Relaxed structures from a DFT study of these cases:
- MoCl5 adsorbed on a full inhibitor layer of butyl(dimethylamino)dimethylsilane (bound by SiMe2(nBu)(NMe2) + H* → SiC6H15* + C2H7N; 2.7 per nm²) on amorphous Al2O3 with 7.2 OH per nm²
- the reaction O-[C6H15Si]* + MoCl5 → O-MoCl4* + [C6H15Si]Cl at a full inhibitor layer of butyl(dimethylamino)dimethylsilane (bound by SiMe2(nBu)(NMe2) + H* → SiC6H15* + C2H7N; 2.7 per nm²) on amorphous Al2O3 with 7.2 OH per nm²
- the reaction O-H* + MoCl5 → O-MoCl4* + HCl at a full inhibitor layer of butyl(dimethylamino)dimethylsilane (bound by SiMe2(nBu)(NMe2) + H* → SiC6H15* + C2H7N; 2.7 per nm²) on amorphous Al2O3 with 7.2 OH per nm²
- MoCl5 adsorbed on a full inhibitor layer of butyl(dimethylamino)dimethylsilane (bound by SiMe2(nBu)(NMe2) + H* → SiC6H15* + C2H7N; 2.7 per nm²), less one molecule per cell, on amorphous Al2O3 with 7.2 OH per nm²
- the reaction O-H* + MoCl5 → O-MoCl4* + HCl at a full inhibitor layer of butyl(dimethylamino)dimethylsilane (bound by SiMe2(nBu)(NMe2) + H* → SiC6H15* + C2H7N; 2.7 per nm²), less one molecule per cell, on amorphous Al2O3 with 7.2 OH per nm²
- the reaction MoCl5 → MoCl4* + Cl* at a full inhibitor layer of butyl(dimethylamino)dimethylsilane (bound by SiMe2(nBu)(NMe2) + H* → SiC6H15* + C2H7N; 2.7 per nm²), less one molecule per cell, on amorphous Al2O3 with 7.2 OH per nm²
- the reaction O-[C6H15Si]* + MoCl5 → O-MoCl4* + [C6H15Si]Cl at a full inhibitor layer of butyl(dimethylamino)dimethylsilane (bound by SiMe2(nBu)(NMe2) + H* → SiC6H15* + C2H7N; 2.7 per nm²), less one molecule per cell, on amorphous Al2O3 with 7.2 OH per nm²

They can include metastable forms and reference structures, such as a clean host or a free molecule. Learned potentials proposed many of the starting structures, and made any amorphous part.

A slab (Al36C18Cl4H55MoO61Si3, net moment 1 μB), relaxed in r2SCAN+rVV10 with the first 52 atoms held:
178
Lattice="10.3634 0 0 -0.0736 10.699 0 0 0 32.5" pbc="T T F"
H 0.559 4.656 6
H 9.607 0.713 6.199
H 5.632 10.403 6.731
O 0.467 5.129 6.829
O 9.748 10.666 6.761
H 9.216 6.821 7.071
O 5.081 10.394 7.52
H 5.85 3.325 7.611
H 1.074 0.032 7.696
O 8.667 6.339 7.703
O 9.895 2.857 7.856
O 7.309 9.059 7.923
O 7.394 1.112 8.008
O 5.21 2.731 8.013
O 2.407 3.369 8.13
Al 9.449 4.684 8.081
Al 1.776 5.05 8.104
O 2.843 6.349 8.106
Al 8.641 10.293 8.097
O 1.708 0.529 8.281
Al 1.059 2.227 8.485
Al 5.694 1.061 8.626
O 7.882 4.029 8.639
O 9.609 8.793 8.656
Al 8.473 2.212 8.85
Al 5.698 9.097 8.78
Al 8.071 7.672 8.858
O 3.776 9.044 9.201
Al 3.864 3.176 9.336
O 0.419 4.942 9.326
O 9.387 0.712 9.424
Al 3.141 7.388 9.432
O 4.031 1.361 9.509
O 6.329 7.542 9.528
Al 2.936 10.63 9.5
O 5.972 10.427 9.972
Al 6.879 4.149 10.114
O 0.801 2.328 10.245
O 5.134 4.168 10.174
Al 10.305 8.272 10.16
O 1.593 7.613 10.329
O 9.011 7.104 10.36
O 7.605 2.534 10.503
O 2.728 4.054 10.619
Al 0.226 0.58 10.739
O 4.096 6.629 10.674
Al 0.954 4.024 10.781
O 1.936 10.629 10.955
O 7.274 5.504 11.122
Al 5.875 6.843 11.183
O 9.971 9.604 11.252
Al 4.009 4.947 11.604
Al 8.885 5.93 11.703
Al 5.891 10.169 11.676
O 10.009 4.51 11.907
Al 8.068 1.835 12.083
Al 1.984 7.274 12.078
O 9.761 1.296 12.23
O 6.361 8.473 12.209
O 6.921 0.615 12.542
O 2.464 5.637 12.511
O 5.227 5.951 12.591
O 0.241 7.416 12.621
O 4.372 10.488 12.611
Al 2.499 10.333 12.707
O 4.562 3.519 12.762
Al 10.044 9.116 12.894
O 2.713 8.492 13.13
O 2.282 1.365 13.346
O 7.79 3.138 13.274
O 8.546 5.858 13.521
O 0.842 10.181 13.553
Al 3.524 2.489 13.727
Al 0.331 1.153 13.785
Al 6.078 3.217 13.803
Al 9.573 4.267 13.753
Al 7.05 8.508 13.896
O 8.797 8.539 13.953
Al 5.194 0.11 14.215
Al 2.208 5.351 14.227
O 0.499 5.448 14.328
Al 5.128 6.08 14.285
O 0.104 2.835 14.4
Al 9.939 6.991 14.365
O 5.029 1.839 14.509
O 2.563 3.674 14.656
H 1.64 3.294 14.793
O 6.053 4.648 14.827
O 3.484 6.445 14.817
O 6.441 7.135 14.788
O 6.594 9.997 14.816
O 9.421 0.743 15.091
Al 2.824 8.177 15.071
O 3.822 9.828 15.113
Al 7.544 5.66 15.184
O 0.979 7.938 15.205
O 8.783 4.28 15.645
Al 7.926 0.148 15.811
Al 9.281 2.487 15.816
O 8.944 6.69 15.876
O 7.479 1.931 15.951
H 2.184 1.162 16.12
H 3.846 9.925 16.081
H 0.788 8.026 16.155
H 6.899 2.293 16.628
H 2.949 2.632 16.782
O 3.041 8.093 16.841
C 2.461 1.693 17.04
Cl 1.209 5.214 17.004
H 4.236 5.043 17.085
O 10.077 2.508 17.347
Mo 9.378 5.555 17.361
O 7.85 10.317 17.428
Cl 6.954 5.592 17.489
H 3.19 1.069 17.559
H 4.938 10.565 17.813
H 5.419 1.578 18.035
H 5.841 8.279 18
C 3.955 5.437 18.065
Si 0.989 1.886 18.183
Si 3.555 7.287 18.181
Cl 9.768 7.646 18.28
H 1.243 10.161 18.28
H 3.134 4.836 18.443
C 5.482 0.582 18.49
H 9.941 10.552 18.563
H 4.788 5.253 18.742
C 0.666 0.146 18.844
Si 7.28 0.144 18.843
H 7.815 2.597 18.804
C 5.12 8.076 18.795
H 4.909 9.006 19.317
H 4.868 0.626 19.393
H 1.354 4.063 19.384
H 1.565 6.557 19.394
C 7.929 1.769 19.504
Cl 9.216 4.83 19.496
H 5.603 7.41 19.513
C 1.504 3.008 19.599
C 2.33 7.31 19.605
H 1.791 8.256 19.673
H 8.973 1.746 19.816
H 2.572 2.873 19.79
H 7.439 8.576 19.764
C 7.536 9.58 20.18
H 2.861 9.949 20.239
C 0.817 10.606 20.344
H 7.327 2.014 20.386
H 8.598 9.685 20.434
H 2.763 0.966 20.513
H 0.974 2.783 20.526
H 0.439 9.611 20.614
C 2.274 10.693 20.789
H 0.296 0.613 20.937
H 3.654 6.126 20.865
C 2.963 6.975 20.959
H 5.636 9.699 21.227
H 3.574 7.817 21.309
C 6.709 9.698 21.461
H 1.374 5.736 21.689
H 6.798 7.609 21.932
C 1.919 6.629 22.017
H 6.909 10.657 21.955
H 1.173 7.432 22.06
C 2.445 10.483 22.286
C 6.985 8.562 22.441
H 2.058 9.509 22.594
H 3.495 10.533 22.584
H 8.051 8.561 22.697
H 1.977 0.548 22.85
H 3.266 5.6 23.369
C 2.518 6.397 23.397
H 5.076 8.642 23.458
C 6.141 8.653 23.703
H 3.015 7.298 23.765
H 1.757 6.115 24.126
H 6.344 9.579 24.247
H 6.333 7.819 24.381

A slab (Al36C18H56O61Si3), relaxed in r2SCAN+rVV10 with the first 52 atoms held:
174
Lattice="10.3634 0 0 -0.0736 10.699 0 0 0 30" pbc="T T F"
H 0.559 4.656 6
H 9.607 0.713 6.199
H 5.632 10.403 6.731
O 0.467 5.129 6.829
O 9.748 10.666 6.761
H 9.216 6.821 7.071
O 5.081 10.394 7.52
H 5.85 3.325 7.611
H 1.074 0.032 7.696
O 8.667 6.339 7.703
O 9.895 2.857 7.856
O 7.309 9.059 7.923
O 7.394 1.112 8.008
O 5.21 2.731 8.013
O 2.407 3.369 8.13
Al 9.449 4.684 8.081
Al 1.776 5.05 8.104
O 2.843 6.349 8.106
Al 8.641 10.293 8.097
O 1.708 0.529 8.281
Al 1.059 2.227 8.485
Al 5.694 1.061 8.626
O 7.882 4.029 8.639
O 9.609 8.793 8.656
Al 8.473 2.212 8.85
Al 5.698 9.097 8.78
Al 8.071 7.672 8.858
O 3.776 9.044 9.201
Al 3.864 3.176 9.336
O 0.419 4.942 9.326
O 9.387 0.712 9.424
Al 3.141 7.388 9.432
O 4.031 1.361 9.509
O 6.329 7.542 9.528
Al 2.936 10.63 9.5
O 5.972 10.427 9.972
Al 6.879 4.149 10.114
O 0.801 2.328 10.245
O 5.134 4.168 10.174
Al 10.305 8.272 10.16
O 1.593 7.613 10.329
O 9.011 7.104 10.36
O 7.605 2.534 10.503
O 2.728 4.054 10.619
Al 0.226 0.58 10.739
O 4.096 6.629 10.674
Al 0.954 4.024 10.781
O 1.936 10.629 10.955
O 7.274 5.504 11.122
Al 5.875 6.843 11.183
O 9.971 9.604 11.252
Al 4.009 4.947 11.604
Al 5.888 10.129 11.647
Al 8.889 5.929 11.698
O 10.045 4.536 11.946
Al 8.023 1.818 12.085
Al 1.988 7.272 12.086
O 9.75 1.324 12.218
O 6.372 8.452 12.188
O 4.385 10.52 12.52
O 6.898 0.56 12.567
O 2.467 5.647 12.551
O 5.236 5.964 12.614
O 0.265 7.432 12.668
Al 2.541 10.382 12.698
O 4.526 3.558 12.761
Al 10.08 9.129 12.897
O 2.73 8.527 13.086
O 7.656 3.125 13.188
O 2.303 1.414 13.33
O 8.604 5.921 13.508
O 0.869 10.215 13.544
Al 0.391 1.195 13.726
Al 3.491 2.584 13.81
Al 6.022 3.317 13.782
Al 9.647 4.338 13.799
Al 7.059 8.509 13.866
O 8.81 8.623 13.971
Al 5.304 0.22 14.07
Al 2.259 5.352 14.294
Al 5.133 6.125 14.318
O 0.292 2.903 14.361
Al 9.959 7.033 14.447
O 5.058 1.905 14.499
O 0.534 5.499 14.493
H 1.245 3.249 14.65
O 2.611 3.732 14.767
O 3.495 6.547 14.845
O 6.492 7.14 14.788
O 6.592 9.992 14.777
O 6.054 4.703 14.906
O 3.831 9.986 14.946
O 9.4 0.911 14.952
Al 2.842 8.297 14.971
Al 7.641 5.619 15.098
O 0.991 8.015 15.208
O 8.662 4.138 15.36
Al 8.009 10.669 15.663
Al 9.18 2.513 15.887
O 8.853 6.745 15.936
H 3.784 10.153 15.901
H 0.884 8.139 16.161
O 7.583 1.599 16.338
H 8.536 7.585 16.318
H 0.837 5.192 16.697
O 3.017 8.403 16.739
H 2.906 2.443 16.859
O 8.368 9.492 16.863
H 5.773 6.823 17.026
H 6.99 1.795 17.066
O 10.131 2.51 17.311
H 4.463 5.673 17.363
C 1.125 5.012 17.733
H 5.744 9.629 17.684
H 0.588 10.608 17.695
C 5.004 6.54 17.75
C 2.576 2.308 17.893
H 2.146 5.369 17.884
H 0.889 8.893 18.01
H 2.487 1.238 18.1
Si 3.888 8.021 18.056
Si 0.954 3.204 18.188
H 0.463 5.623 18.355
Si 8.881 9.55 18.432
C 0.364 9.778 18.373
H 3.358 2.712 18.544
C 4.99 9.479 18.464
H 4.403 10.398 18.567
H 5.516 6.234 18.666
H 9.001 7.129 18.793
H 7.353 7.705 18.769
H 8.635 1.239 18.972
H 7.116 0.347 19.226
C 8.344 7.917 19.185
C 8.2 0.306 19.34
H 1.867 7.233 19.27
H 0.8 10.017 19.344
H 5.525 9.326 19.405
C 2.827 7.663 19.571
C 0.581 3.192 20.03
H 3.667 5.752 20.14
H 2.585 8.618 20.055
H 9.905 3.522 20.167
H 8.41 0.246 20.412
H 0.203 1.108 20.443
H 1.194 4.002 20.454
C 3.499 6.738 20.591
H 1.865 1.584 20.692
C 8.292 7.826 20.713
C 0.829 1.916 20.831
H 4.497 7.118 20.849
H 0.019 7.381 20.892
H 7.905 6.844 21.014
H 7.581 8.562 21.107
H 9.998 9.059 21.17
C 9.65 8.039 21.37
H 1.718 6.136 21.63
C 2.699 6.556 21.876
C 0.555 2.075 22.322
H 2.504 7.54 22.318
H 9.9 2.458 22.456
H 3.581 4.667 22.468
H 1.222 2.845 22.729
H 0.004 0.024 22.752
C 3.399 5.66 22.886
C 9.633 7.788 22.87
H 1.721 0.356 22.954
C 0.72 0.774 23.095
H 9.372 6.749 23.088
H 4.367 6.076 23.177
H 0.241 7.989 23.324
H 8.896 8.425 23.367
H 2.804 5.535 23.792
H 0.564 0.914 24.166

A slab (Al36C18Cl5H56MoO61Si3, net moment 1 μB), relaxed in r2SCAN+rVV10 with the first 52 atoms held:
180
Lattice="10.3634 0 0 -0.0736 10.699 0 0 0 32.5" pbc="T T F"
H 0.559 4.656 6
H 9.607 0.713 6.199
H 5.632 10.403 6.731
O 0.467 5.129 6.829
O 9.748 10.666 6.761
H 9.216 6.821 7.071
O 5.081 10.394 7.52
H 5.85 3.325 7.611
H 1.074 0.032 7.696
O 8.667 6.339 7.703
O 9.895 2.857 7.856
O 7.309 9.059 7.923
O 7.394 1.112 8.008
O 5.21 2.731 8.013
O 2.407 3.369 8.13
Al 9.449 4.684 8.081
Al 1.776 5.05 8.104
O 2.843 6.349 8.106
Al 8.641 10.293 8.097
O 1.708 0.529 8.281
Al 1.059 2.227 8.485
Al 5.694 1.061 8.626
O 7.882 4.029 8.639
O 9.609 8.793 8.656
Al 8.473 2.212 8.85
Al 5.698 9.097 8.78
Al 8.071 7.672 8.858
O 3.776 9.044 9.201
Al 3.864 3.176 9.336
O 0.419 4.942 9.326
O 9.387 0.712 9.424
Al 3.141 7.388 9.432
O 4.031 1.361 9.509
O 6.329 7.542 9.528
Al 2.936 10.63 9.5
O 5.972 10.427 9.972
Al 6.879 4.149 10.114
O 0.801 2.328 10.245
O 5.134 4.168 10.174
Al 10.305 8.272 10.16
O 1.593 7.613 10.329
O 9.011 7.104 10.36
O 7.605 2.534 10.503
O 2.728 4.054 10.619
Al 0.226 0.58 10.739
O 4.096 6.629 10.674
Al 0.954 4.024 10.781
O 1.936 10.629 10.955
O 7.274 5.504 11.122
Al 5.875 6.843 11.183
O 9.971 9.604 11.252
Al 4.009 4.947 11.604
Al 5.912 10.111 11.641
Al 8.878 5.936 11.708
O 10.047 4.562 11.928
Al 8.031 1.799 12.076
Al 1.981 7.292 12.093
O 9.75 1.301 12.232
O 6.396 8.421 12.159
O 4.413 10.505 12.499
O 6.93 0.526 12.578
O 2.481 5.674 12.565
O 5.232 5.969 12.617
O 4.551 3.544 12.715
O 0.239 7.483 12.7
Al 2.571 10.396 12.702
Al 10.08 9.189 12.916
O 2.727 8.546 13.076
O 7.67 3.079 13.205
O 2.353 1.426 13.315
O 8.653 5.952 13.528
O 0.888 10.254 13.561
Al 0.441 1.243 13.722
Al 6.03 3.326 13.745
Al 3.53 2.596 13.799
Al 9.698 4.354 13.783
Al 7.042 8.462 13.838
O 8.751 8.933 14.024
Al 5.335 0.217 14.051
O 0.411 2.962 14.176
Al 2.332 5.38 14.315
Al 5.179 6.12 14.324
Al 10.041 6.981 14.436
O 5.082 1.903 14.474
H 1.308 3.291 14.531
O 0.604 5.479 14.508
O 2.741 3.779 14.784
O 6.553 7.102 14.797
O 6.528 9.892 14.761
O 6.073 4.68 14.879
O 3.546 6.621 14.869
O 3.788 10.044 14.899
Al 2.827 8.36 14.97
O 9.481 1 15.053
O 0.988 8.039 15.161
O 8.714 4.098 15.318
Al 7.657 5.612 15.297
Al 8.157 10.407 15.44
H 3.629 10.332 15.809
Al 8.746 2.448 15.874
O 8.975 6.802 15.876
O 7.385 1.312 16.113
H 0.885 8.197 16.111
H 8.712 7.633 16.329
H 6.651 1.429 16.727
O 2.792 8.612 16.747
H 1.069 5.501 16.783
O 8.575 9.367 16.775
H 1.167 2.692 16.909
H 6.018 8.569 16.898
H 2.812 5.785 17.033
H 5.131 7.05 17.017
H 2.888 2.678 17.257
C 1.844 5.69 17.531
C 5.393 7.965 17.554
H 4.192 0.492 17.71
C 1.895 2.698 17.721
O 8.873 2.844 17.688
Cl 7.192 5.339 17.662
H 0.759 10.388 17.867
H 1.623 6.638 18.012
Si 3.772 8.718 18.047
H 10.099 1.05 18.108
H 1.773 1.807 18.327
H 5.99 7.643 18.405
Si 8.898 9.553 18.391
C 0.012 0.069 18.487
C 3.858 10.521 18.538
H 6.929 0.216 18.724
Si 1.852 4.266 18.688
H 9.056 7.101 18.722
Cl 5.971 2.549 18.752
H 2.954 0.134 18.911
Mo 8.034 3.5 19.102
H 0.214 7.891 19.056
C 9.495 7.977 19.21
H 6.63 9.246 19.2
C 7.328 10.076 19.231
H 4.586 10.698 19.329
H 3.629 6.71 19.388
H 0.385 0.204 19.504
C 3.319 7.741 19.591
H 4.041 4.492 19.722
Cl -0.015 4.58 19.738
H 2.253 7.699 19.831
H 3.444 2.1 20.074
C 3.05 4.222 20.109
H 7.458 10.359 20.273
H 5.126 8.535 20.506
Cl 8.608 2.012 20.738
Cl 7.324 4.994 20.742
C 9.162 7.91 20.715
H 1.284 9.37 20.749
C 3.134 2.857 20.8
H 2.787 5.003 20.829
H 8.074 7.853 20.821
C 4.106 8.258 20.803
H 9.545 6.968 21.124
H 2.142 2.549 21.158
H 3.649 9.183 21.171
H 9.281 10.012 21.247
H 5.076 3.261 21.617
H 4.707 6.351 21.585
C 9.671 9.052 21.599
C 0.821 9.143 21.711
H 4.773 0.794 21.76
C 4.122 2.849 21.962
C 4.221 7.262 21.952
H 1.248 8.201 22.064
H 3.219 6.964 22.282
H 1.119 9.927 22.41
C 4.343 1.45 22.522
H 9.248 8.913 22.599
H 3.763 3.523 22.748
H 6.021 8.101 22.814
H 3.403 1.002 22.853
C 5.009 7.827 23.125
H 5.027 1.461 23.373
H 4.532 8.727 23.522
H 5.097 7.106 23.939

A slab (Al36C12Cl4H41MoO61Si2, net moment 1 μB), relaxed in r2SCAN+rVV10 with the first 52 atoms held:
157
Lattice="10.3634 0 0 -0.0736 10.699 0 0 0 32.5" pbc="T T F"
H 0.559 4.656 6
H 9.607 0.713 6.199
H 5.632 10.403 6.731
O 0.467 5.129 6.829
O 9.748 10.666 6.761
H 9.216 6.821 7.071
O 5.081 10.394 7.52
H 5.85 3.325 7.611
H 1.074 0.032 7.696
O 8.667 6.339 7.703
O 9.895 2.857 7.856
O 7.309 9.059 7.923
O 7.394 1.112 8.008
O 5.21 2.731 8.013
O 2.407 3.369 8.13
Al 9.449 4.684 8.081
Al 1.776 5.05 8.104
O 2.843 6.349 8.106
Al 8.641 10.293 8.097
O 1.708 0.529 8.281
Al 1.059 2.227 8.485
Al 5.694 1.061 8.626
O 7.882 4.029 8.639
O 9.609 8.793 8.656
Al 8.473 2.212 8.85
Al 5.698 9.097 8.78
Al 8.071 7.672 8.858
O 3.776 9.044 9.201
Al 3.864 3.176 9.336
O 0.419 4.942 9.326
O 9.387 0.712 9.424
Al 3.141 7.388 9.432
O 4.031 1.361 9.509
O 6.329 7.542 9.528
Al 2.936 10.63 9.5
O 5.972 10.427 9.972
Al 6.879 4.149 10.114
O 0.801 2.328 10.245
O 5.134 4.168 10.174
Al 10.305 8.272 10.16
O 1.593 7.613 10.329
O 9.011 7.104 10.36
O 7.605 2.534 10.503
O 2.728 4.054 10.619
Al 0.226 0.58 10.739
O 4.096 6.629 10.674
Al 0.954 4.024 10.781
O 1.936 10.629 10.955
O 7.274 5.504 11.122
Al 5.875 6.843 11.183
O 9.971 9.604 11.252
Al 4.009 4.947 11.604
Al 5.859 10.117 11.641
Al 8.891 5.936 11.718
O 10.073 4.566 11.963
Al 8.012 1.78 12.094
Al 2.004 7.283 12.084
O 9.73 1.321 12.162
O 6.346 8.43 12.151
O 4.365 10.542 12.504
O 6.859 0.55 12.565
O 2.479 5.649 12.575
O 5.235 5.966 12.61
O 0.289 7.458 12.673
Al 2.538 10.39 12.699
O 4.511 3.591 12.806
Al 10.088 9.167 12.898
O 2.756 8.527 13.078
O 2.236 1.483 13.263
O 7.684 2.924 13.441
O 8.629 5.915 13.533
O 0.894 10.244 13.525
Al 0.36 1.229 13.681
Al 3.47 2.553 13.758
Al 7.048 8.442 13.811
Al 5.989 3.285 13.886
Al 9.731 4.441 13.864
O 8.785 8.642 13.902
Al 5.307 0.205 14.07
O 0.029 2.873 14.345
Al 2.275 5.426 14.317
Al 5.145 6.114 14.314
Al 9.981 7.083 14.418
O 4.969 1.884 14.486
O 0.579 5.545 14.561
O 9.304 0.742 14.746
O 6.526 9.863 14.724
O 2.588 3.728 14.809
O 6.477 7.132 14.805
O 6.025 4.699 14.925
O 3.519 6.562 14.874
O 3.765 10.063 14.898
H 1.689 3.374 15.02
Al 2.856 8.347 14.975
Al 8.758 2.42 15.222
O 1.021 8.058 15.186
Al 7.589 5.721 15.339
O 8.588 4.224 15.51
Al 7.972 10.534 15.567
O 7.281 1.475 15.846
O 8.926 6.908 15.848
H 3.685 10.229 15.853
H 0.914 8.12 16.148
H 8.677 7.731 16.316
H 6.837 1.785 16.669
O 3.024 8.538 16.722
O 8.531 9.541 16.844
H 0.504 0.746 17.041
H 6.065 8.312 16.98
O 9.346 2.435 17.086
H 1.389 10.011 17.444
Cl 7.252 5.747 17.734
H 4.075 5.802 17.654
Cl 0.334 5.065 17.806
H 5.706 9.816 17.834
C 0.613 10.69 17.806
Mo 8.754 3.833 17.903
C 5.621 8.724 17.886
H 9.442 7.349 18.146
Si 3.84 8.213 18.107
Si 9.407 9.763 18.247
Cl 6.555 2.814 18.307
H 2.578 6.19 18.462
C 3.657 6.391 18.484
H 1.091 0.504 18.683
H 6.237 8.401 18.73
H 0.542 7.896 18.878
C 9.82 8.049 18.892
H 8.208 0.993 19.182
H 3.99 3.814 19.258
H 3.335 10.312 19.316
C 3.201 9.247 19.528
C 8.41 10.693 19.509
C 4.225 5.874 19.807
H 5.321 5.902 19.781
H 2.151 9.086 19.768
H 7.485 10.171 19.761
Cl 9.066 3.601 20.13
C 3.77 4.452 20.122
H 2.679 4.449 20.236
H 9.096 6.562 20.289
C 9.263 7.645 20.266
H 9.063 0.099 20.431
H 8.282 8.103 20.424
H 3.783 9.021 20.426
H 3.925 6.53 20.633
H 1.545 6.943 20.591
H 5.517 3.836 21.241
H 0.206 9.026 21.293
C 4.432 3.88 21.366
C 10.197 8.003 21.423
C 1.003 7.031 21.535
H 4.082 2.868 21.58
H 0.645 6.032 21.794
H 4.222 4.498 22.242
H 1.719 7.344 22.298
H 9.637 8 22.363

A molecule (C6ClH15Si), relaxed in r2SCAN+rVV10:
23
C6ClH15Si
Si -1.055 0.546 -1.38
C -1.324 2.173 -2.238
H -0.416 2.505 -2.744
H -2.116 2.098 -2.984
H -1.61 2.943 -1.517
C -2.606 -0.048 -0.541
H -2.885 0.628 0.272
H -2.473 -1.046 -0.122
H -3.438 -0.089 -1.246
C 2.178 -1.825 2.253
C 1.894 -0.538 1.492
C 0.68 -0.651 0.576
C 0.386 0.636 -0.198
H 2.367 -2.652 1.564
H 1.328 -2.106 2.879
H 3.05 -1.726 2.901
H 2.767 -0.261 0.891
H 1.737 0.285 2.197
H -0.193 -0.93 1.177
H 0.838 -1.474 -0.129
H 0.189 1.457 0.504
H 1.272 0.937 -0.769
Cl -0.572 -0.86 -2.84

A slab (Al36C12Cl5H42MoO61Si2, net moment 1 μB), relaxed in r2SCAN+rVV10 with the first 52 atoms held:
159
Lattice="10.3634 0 0 -0.0736 10.699 0 0 0 32.5" pbc="T T F"
H 0.559 4.656 6
H 9.607 0.713 6.199
H 5.632 10.403 6.731
O 0.467 5.129 6.829
O 9.748 10.666 6.761
H 9.216 6.821 7.071
O 5.081 10.394 7.52
H 5.85 3.325 7.611
H 1.074 0.032 7.696
O 8.667 6.339 7.703
O 9.895 2.857 7.856
O 7.309 9.059 7.923
O 7.394 1.112 8.008
O 5.21 2.731 8.013
O 2.407 3.369 8.13
Al 9.449 4.684 8.081
Al 1.776 5.05 8.104
O 2.843 6.349 8.106
Al 8.641 10.293 8.097
O 1.708 0.529 8.281
Al 1.059 2.227 8.485
Al 5.694 1.061 8.626
O 7.882 4.029 8.639
O 9.609 8.793 8.656
Al 8.473 2.212 8.85
Al 5.698 9.097 8.78
Al 8.071 7.672 8.858
O 3.776 9.044 9.201
Al 3.864 3.176 9.336
O 0.419 4.942 9.326
O 9.387 0.712 9.424
Al 3.141 7.388 9.432
O 4.031 1.361 9.509
O 6.329 7.542 9.528
Al 2.936 10.63 9.5
O 5.972 10.427 9.972
Al 6.879 4.149 10.114
O 0.801 2.328 10.245
O 5.134 4.168 10.174
Al 10.305 8.272 10.16
O 1.593 7.613 10.329
O 9.011 7.104 10.36
O 7.605 2.534 10.503
O 2.728 4.054 10.619
Al 0.226 0.58 10.739
O 4.096 6.629 10.674
Al 0.954 4.024 10.781
O 1.936 10.629 10.955
O 7.274 5.504 11.122
Al 5.875 6.843 11.183
O 9.971 9.604 11.252
Al 4.009 4.947 11.604
Al 5.893 10.112 11.634
Al 8.891 5.935 11.704
O 10.051 4.544 11.955
Al 8.012 1.818 12.089
Al 1.984 7.263 12.082
O 9.738 1.325 12.212
O 6.377 8.447 12.194
O 4.391 10.535 12.463
O 6.878 0.556 12.581
O 2.469 5.645 12.567
O 5.236 5.972 12.62
O 0.261 7.421 12.666
Al 2.56 10.392 12.704
O 4.511 3.57 12.763
Al 10.089 9.124 12.898
O 2.73 8.526 13.057
O 7.631 3.12 13.186
O 2.294 1.435 13.316
O 8.604 5.925 13.516
O 0.876 10.22 13.54
Al 0.391 1.198 13.71
Al 3.48 2.596 13.82
Al 6.007 3.34 13.779
Al 9.662 4.359 13.812
Al 7.058 8.508 13.88
Al 5.351 0.254 13.999
O 8.808 8.617 13.962
Al 2.26 5.362 14.316
Al 5.124 6.147 14.324
O 0.285 2.905 14.358
O 5.059 1.917 14.489
O 0.537 5.505 14.534
Al 9.951 7.036 14.461
H 1.228 3.247 14.674
O 2.612 3.74 14.792
O 6.483 7.15 14.816
O 6.589 9.994 14.788
O 3.795 10.052 14.819
O 9.383 0.908 14.924
O 6.041 4.72 14.908
O 3.489 6.578 14.861
Al 2.832 8.338 14.932
Al 7.634 5.627 15.105
O 0.981 8.027 15.181
O 8.649 4.136 15.353
H 3.659 10.376 15.72
Al 8.012 10.663 15.67
Al 9.174 2.505 15.845
O 8.85 6.741 15.951
H 0.892 8.199 16.129
H 8.555 7.591 16.346
O 7.599 1.582 16.366
O 2.956 8.529 16.681
O 8.417 9.408 16.796
H 7.029 1.788 17.111
H 4.604 0.662 17.178
O 10.197 2.501 17.223
H 5.442 3.652 17.244
H 2.894 3.335 17.324
H 3.871 5.628 17.348
H 2.853 0.83 17.412
H 1.262 5.216 17.471
H 8.923 9.616 17.585
H 5.932 8.739 17.713
C 3.761 0.364 17.813
Si 3.521 9.192 18.043
C 5.36 4.269 18.143
H 6.18 4.993 18.13
C 2.856 3.948 18.231
C 4.001 4.951 18.202
H 0.531 8.476 18.2
H 8.718 5.121 18.251
C 1.481 4.599 18.355
C 5.197 8.508 18.49
H 0.778 10.194 18.497
Si 0.073 3.374 18.571
H 5.157 7.421 18.598
H 3.949 0.839 18.78
H 5.508 3.624 19.014
H 8.013 3.679 19.001
C 8.889 4.336 18.994
C 0.824 9.204 18.971
H 3.022 3.264 19.074
H 3.942 5.58 19.099
H 1.465 5.283 19.215
C 2.263 8.901 19.405
H 5.574 8.924 19.428
Cl 6.991 0.957 19.596
H 1.359 1.577 19.728
H 2.344 7.859 19.737
H 9.186 9.506 19.742
H 9.697 7.043 19.884
C 0.491 2.197 19.966
H 8.953 4.814 19.975
H 10.009 1.523 20.14
C 10.158 9.143 20.102
H 2.523 9.52 20.276
C 9.981 7.744 20.673
H 0.702 2.727 20.899
H 0.097 9.84 20.893
H 0.54 7.377 21.128
Cl 4.375 1.737 21.309
H 9.203 7.719 21.438
Mo 6.457 1.134 21.861
Cl 6.82 9.645 22.049
Cl 8.059 2.629 22.172
Cl 5.862 1.175 24.082
